Relaxed crystal structures

BaCdOTe (P63mc), relaxed in r2SCAN:
{"group": "P6_3mc", "cell": {"a": 4.456, "c": 13.22}, "sites": [["Ba", "2b", "1/3", "2/3", 0], ["Cd", "2a", 0, 0, 0.2053], ["O", "2a", 0, 0, 0.0443], ["Te", "2b", "1/3", "2/3", 0.294]]}

BaCdOTe (P4/nmm), relaxed in r2SCAN:
{"group": "P4/nmm", "origin": 2, "cell": {"a": 4.698, "c": 10.249}, "sites": [["Ba", "2c", 0.25, 0.25, 0.0982], ["Cd", "2b", 0.75, 0.25, 0.5], ["O", "2a", 0.75, 0.25, 0], ["Te", "2c", 0.25, 0.25, 0.6702]]}
